Relaxed crystal structures

Mg2SeS (P-4m2), relaxed in r2SCANh:
{"group": "P-4m2", "cell": {"a": 4.104, "c": 5.795}, "sites": [["Mg", "2g", 0, 0.5, 0.2627], ["Se", "1a", 0, 0, 0], ["S", "1c", 0.5, 0.5, 0.5]]}

Mg15GeSe8S8 (Fmm2), relaxed in r2SCANh:
{"group": "Fmm2", "cell": {"a": 16.34, "b": 16.668, "c": 11.564}, "sites": [["Mg", "4a", 0, 0, 0], ["Mg", "8b", 0.25, 0.25, 0.0069], ["Mg", "8c", 0, 0.2435, 0.0028], ["Mg", "8d", 0.2489, 0, 0.0046], ["Mg", "16e", 0.1241, 0.1256, 0.2415], ["Mg", "16e", 0.1259, 0.1278, 0.742], ["Ge", "4a", 0, 0, 0.5161], ["Se", "8d", 0.1239, 0, 0.3717], ["Se", "8d", 0.1255, 0, 0.8672], ["Se", "16e", 0.1262, 0.249, 0.3733], ["S", "8c", 0, 0.121, 0.1212], ["S", "8c", 0, 0.1408, 0.629], ["S", "16e", 0.2491, 0.1245, 0.1218]]}

Mg15ZnSe8S8 (Fmm2), relaxed in r2SCANh:
{"group": "Fmm2", "cell": {"a": 16.356, "b": 16.373, "c": 11.55}, "sites": [["Mg", "4a", 0, 0, 0], ["Mg", "8b", 0.25, 0.25, 0.0001], ["Mg", "8c", 0, 0.2488, 0.4996], ["Mg", "8d", 0.2484, 0, 0.5008], ["Mg", "16e", 0.1238, 0.1245, 0.2644], ["Mg", "16e", 0.1247, 0.1242, 0.7615], ["Zn", "4a", 0, 0, 0.5011], ["Se", "8c", 0, 0.1212, 0.6273], ["Se", "8c", 0, 0.1258, 0.1307], ["Se", "16e", 0.2492, 0.1249, 0.1323], ["S", "8d", 0.1206, 0, 0.3856], ["S", "8d", 0.1259, 0, 0.8819], ["S", "16e", 0.1249, 0.2494, 0.8806]]}

PbMg15Se8S8 (Fmm2), relaxed in r2SCANh:
{"group": "Fmm2", "cell": {"a": 16.438, "b": 16.684, "c": 11.663}, "sites": [["Pb", "4a", 0, 0, 0], ["Mg", "4a", 0, 0, 0.4848], ["Mg", "8b", 0.25, 0.25, 0.4905], ["Mg", "8c", 0, 0.243, 0.4879], ["Mg", "8d", 0.2467, 0, 0.4877], ["Mg", "16e", 0.1256, 0.1265, 0.7222], ["Mg", "16e", 0.1272, 0.1294, 0.2297], ["Se", "8d", 0.1237, 0, 0.3514], ["Se", "8d", 0.1344, 0, 0.8448], ["Se", "16e", 0.1262, 0.2472, 0.8594], ["S", "8c", 0, 0.1207, 0.6057], ["S", "8c", 0, 0.1472, 0.1237], ["S", "16e", 0.2494, 0.125, 0.1046]]}

BaMg15Se8S8 (Fmm2), no spin, relaxed in r2SCANh:
{"group": "Fmm2", "cell": {"a": 16.543, "b": 16.712, "c": 11.727}, "sites": [["Ba", "4a", 0, 0, -0.0009], ["Mg", "4a", 0, 0, 0.4857], ["Mg", "8b", 0.25, 0.25, 0.4894], ["Mg", "8c", 0, 0.2424, 0.4899], ["Mg", "8d", 0.2444, 0, 0.4853], ["Mg", "16e", 0.1277, 0.1264, 0.7195], ["Mg", "16e", 0.1279, 0.1315, 0.2326], ["Se", "8d", 0.1214, 0, 0.3504], ["Se", "8d", 0.1434, 0, 0.8363], ["Se", "16e", 0.1258, 0.2452, 0.8612], ["S", "8c", 0, 0.1202, 0.6069], ["S", "8c", 0, 0.1509, 0.1307], ["S", "16e", 0.2476, 0.1254, 0.1027]]}

Mg16PoSe8S7 (I-42m), no spin, relaxed in r2SCANh:
{"group": "I-42m", "cell": {"a": 11.704, "c": 11.71}, "sites": [["Po", "2a", 0, 0, 0], ["S", "2b", 0, 0, 0.5], ["S", "4c", 0, 0.5, 0], ["S", "8i", 0.2549, 0.2549, -0.0002], ["Se", "16j", 0.2545, -0.0007, 0.2543], ["Mg", "8i", 0.1402, 0.1402, 0.1333], ["Mg", "8i", 0.3777, 0.3777, 0.1194], ["Mg", "16j", 0.6254, 0.123, 0.1163]]}

Mg16TeSe8S7 (I-42m), relaxed in r2SCANh:
{"group": "I-42m", "cell": {"a": 11.696, "c": 11.697}, "sites": [["Mg", "8i", 0.1229, 0.1229, 0.3809], ["Mg", "8i", 0.1375, 0.1375, 0.8692], ["Mg", "16j", 0.1233, 0.3747, 0.1168], ["Te", "2a", 0, 0, 0], ["Se", "16j", 0.0005, 0.2537, 0.2537], ["S", "2b", 0, 0, 0.5], ["S", "4c", 0, 0.5, 0], ["S", "8i", 0.2461, 0.2461, 0.5001]]}

Mg15CdSe8S8 (Fmm2), relaxed in r2SCANh:
{"group": "Fmm2", "cell": {"a": 16.44, "b": 16.449, "c": 11.609}, "sites": [["Mg", "4a", 0, 0, 0], ["Mg", "8b", 0.25, 0.25, 0], ["Mg", "8c", 0, 0.249, 0.0002], ["Mg", "8d", 0.249, 0, 0.9993], ["Mg", "16e", 0.1252, 0.1259, 0.7637], ["Mg", "16e", 0.1255, 0.1253, 0.2618], ["Cd", "4a", 0, 0, 0.5014], ["Se", "8d", 0.1246, 0, 0.1314], ["Se", "8d", 0.1289, 0, 0.6353], ["Se", "16e", 0.1251, 0.2498, 0.6309], ["S", "8c", 0, 0.1246, 0.8813], ["S", "8c", 0, 0.1288, 0.3776], ["S", "16e", 0.2498, 0.1252, 0.3817]]}

SrMg15Se8S8 (Fmm2), relaxed in r2SCANh:
{"group": "Fmm2", "cell": {"a": 16.524, "b": 16.63, "c": 11.691}, "sites": [["Sr", "4a", 0, 0, 0], ["Mg", "4a", 0, 0, 0.4926], ["Mg", "8b", 0.25, 0.25, 0.4947], ["Mg", "8c", 0, 0.2443, 0.4956], ["Mg", "8d", 0.2457, 0, 0.4923], ["Mg", "16e", 0.1272, 0.1262, 0.727], ["Mg", "16e", 0.1271, 0.1295, 0.2367], ["Se", "8d", 0.1224, 0, 0.3586], ["Se", "8d", 0.139, 0, 0.8475], ["Se", "16e", 0.1255, 0.2467, 0.8658], ["S", "8c", 0, 0.1216, 0.6132], ["S", "8c", 0, 0.1433, 0.1296], ["S", "16e", 0.2482, 0.1254, 0.1098]]}

Mg16OSe8S7 (I-42m), relaxed in r2SCANh:
{"group": "I-42m", "cell": {"a": 11.454, "c": 11.425}, "sites": [["Mg", "8i", 0.1059, 0.1059, 0.1011], ["Mg", "8i", 0.1281, 0.1281, 0.6181], ["Mg", "16j", 0.1252, 0.3729, 0.3789], ["O", "2a", 0, 0, 0], ["Se", "16j", 0.0016, 0.2442, 0.2446], ["S", "2b", 0, 0, 0.5], ["S", "4c", 0, 0.5, 0], ["S", "8i", 0.2436, 0.2436, 0.001]]}

Mg15SnSe8S8 (Fmm2), relaxed in r2SCANh:
{"group": "Fmm2", "cell": {"a": 16.368, "b": 16.786, "c": 11.584}, "sites": [["Mg", "4a", 0, 0, 0], ["Mg", "8b", 0.25, 0.25, 0.0093], ["Mg", "8c", 0, 0.2406, 0.0032], ["Mg", "8d", 0.2474, 0, 0.0051], ["Mg", "16e", 0.1244, 0.1259, 0.2416], ["Mg", "16e", 0.1269, 0.1296, 0.7448], ["Sn", "4a", 0, 0, 0.5268], ["Se", "8d", 0.1247, 0, 0.866], ["Se", "8d", 0.1277, 0, 0.3688], ["Se", "16e", 0.1268, 0.2478, 0.3755], ["S", "8c", 0, 0.1193, 0.1221], ["S", "8c", 0, 0.15, 0.6372], ["S", "16e", 0.2493, 0.1244, 0.1221]]}
